Relaxed surfaces of K2SeCl4 (I4/mmm)

Miller indices refer to the conventional cell with roughly a = 7.3 Å, c = 8.4 Å. A slab's termination, or an adsorbate's site, needn't be the most stable one. Unless it was free, the lattice is the bulk crystal's, which may come from another functional.

A (101) slab (12 Cl, 6 K and 3 Se atoms), relaxed in r2SCAN+rVV10:
21
Lattice="6.4152 0 0 2.5206 5.8993 0 0 0 28.8338" pbc="T T F"
Cl 3.965 0.52 7.74
Cl 2.036 3.442 7.74
K 0.802 0.53 7.899
Se 3.899 2.574 9.051
Cl 5.8 1.754 10.416
Cl 3.892 4.645 10.416
K 7.103 4.69 10.416
Cl 3.359 0.063 13.106
K 4.587 3.028 13.095
Cl 1.378 3.065 13.106
Se 7.789 5.142 14.417
Cl 5.265 1.321 15.727
K 2.056 1.357 15.738
Cl 3.283 4.323 15.727
Cl 7.258 2.632 18.418
Cl 5.272 5.64 18.418
K 8.475 5.595 18.418
Se 2.744 1.811 19.783
K 5.841 3.856 20.934
Cl 4.607 0.943 21.094
Cl 2.678 3.866 21.094

A (213) slab (24 Cl, 12 K and 6 Se atoms), relaxed in r2SCAN+rVV10:
42
Lattice="6.4152 0 0 -2.5206 15.3194 0 0 0 28.7978" pbc="T T F"
Cl 5.824 0.98 7.733
Cl 1.307 3.686 8.779
K 4.574 3.616 8.881
Se 1.24 1.274 9.233
Cl 3.387 6.459 9.76
Cl -1.205 14.178 9.76
K 2.064 14.354 9.812
Cl -1.072 9.209 10.745
Cl 3.193 1.61 10.84
K 2.176 9.092 10.9
Se 5.245 6.829 11.297
Cl 0.979 12.002 11.727
K 1.995 4.377 11.826
Cl 5.198 4.429 11.892
K -0.46 14.758 12.821
Cl 0.727 7.124 12.868
Cl 2.761 14.754 12.891
Se 2.82 12.349 13.349
K -0.398 9.932 13.838
Cl 2.828 9.937 13.849
Cl 0.817 2.239 13.91
Cl 2.669 4.975 14.949
Cl -1.736 12.674 14.888
K -0.521 4.981 14.96
Se 2.676 2.563 15.449
Cl 2.735 0.158 15.906
Cl 4.769 7.788 15.929
K 5.956 0.155 15.976
Cl 0.298 10.483 16.905
K 3.501 10.535 16.972
Cl 4.517 2.911 17.071
Se 0.251 8.084 17.501
K 3.32 5.82 17.898
Cl 2.303 13.302 17.958
Cl 0.153 5.703 18.053
K 3.432 0.559 18.986
Cl 0.286 0.734 19.037
Cl 2.11 8.453 19.038
Se -2.159 13.638 19.565
K 0.922 11.296 19.917
Cl 4.189 11.226 20.019
Cl -0.327 13.932 21.065

A (112) slab (16 Cl, 8 K and 4 Se atoms), relaxed in r2SCAN+rVV10:
28
Lattice="6.4152 0 0 0 9.997 0 0 0 28.0392" pbc="T T F"
Cl 5.86 0 7.723
Se 1.266 0 9.26
Cl 1.338 2.463 9.295
Cl 1.338 7.534 9.295
K 4.6 2.322 9.373
K 4.6 7.675 9.373
Cl 3.47 4.999 10.787
Cl 3.216 0 10.912
K 2.065 2.535 12.416
Se 5.312 4.999 12.445
K 2.065 7.462 12.416
Cl 5.283 2.543 12.463
Cl 5.283 7.454 12.463
Cl 0.846 0 14.021
Cl 0.756 4.999 14.018
Se 2.705 0 15.595
Cl 2.733 2.455 15.576
K 5.952 2.464 15.623
Cl 2.733 7.542 15.576
K 5.952 7.533 15.623
Cl 4.801 4.999 17.127
Cl 4.547 0 17.252
Cl 0.264 2.535 18.744
K 3.417 2.677 18.666
K 3.417 7.32 18.666
Cl 0.264 7.462 18.744
Se 0.335 4.999 18.779
Cl 2.157 4.999 20.317

A (100) slab (16 Cl, 8 K and 4 Se atoms), relaxed in r2SCAN+rVV10:
28
Lattice="7.069 0 0 0 8.0424 0 0 0 29.6376" pbc="T T F"
Cl 1.715 0 7.957
Cl 5.354 0 7.957
Se 0 0 9.571
K 3.534 1.864 9.745
K 3.534 6.178 9.745
Cl 1.764 4.021 11.148
Cl 5.305 4.021 11.148
Cl 1.769 0 11.448
Cl 5.299 0 11.448
Se 3.534 4.021 12.917
K 0 2.005 13.009
K 0 6.037 13.009
Cl 1.84 4.021 14.642
Cl 5.229 4.021 14.642
Cl 1.694 0 14.995
Cl 5.374 0 14.995
K 3.534 2.016 16.628
K 3.534 6.027 16.628
Se 0 0 16.721
Cl 1.765 4.021 18.189
Cl 5.304 4.021 18.189
Cl 1.77 0 18.49
Cl 5.299 0 18.49
K 0 2.157 19.892
K 0 5.886 19.892
Se 3.534 4.021 20.067
Cl 1.82 4.021 21.68
Cl 5.249 4.021 21.68

A (301) slab (20 Cl, 10 K and 5 Se atoms), relaxed in r2SCAN+rVV10:
35
Lattice="7.069 0 0 3.5345 12.5708 0 0 0 27.939" pbc="T T F"
Cl 5.265 10.944 7.895
Cl 8.873 10.944 7.895
K 7.069 8.536 9.066
Se 3.534 10.505 9.436
Cl 1.755 6.078 9.954
Cl 5.314 6.078 9.954
K 7.069 12.221 10.158
Cl 5.3 9.985 11.23
Cl 8.838 9.985 11.23
K 3.534 3.865 11.32
Se 7.069 5.694 11.602
K 3.534 7.634 12.234
Cl 1.806 1.359 12.28
Cl 5.263 1.359 12.28
Cl 1.715 5.289 13.342
Cl 5.354 5.289 13.342
K 3.534 11.438 13.381
Se 3.534 0.878 13.97
K 7.069 2.888 14.558
Cl 5.249 9.037 14.597
Cl 8.889 9.037 14.597
Cl 1.806 0.396 15.659
Cl 5.263 0.396 15.659
K 7.069 6.692 15.705
Se 3.534 8.632 16.337
K 7.069 10.461 16.619
Cl 1.766 4.341 16.709
Cl 5.303 4.341 16.709
K 3.534 2.105 17.781
Cl 5.289 8.248 17.985
Cl 8.849 8.248 17.985
Se 7.069 3.822 18.503
K 3.534 5.791 18.873
Cl 1.731 3.382 20.044
Cl 5.338 3.382 20.044
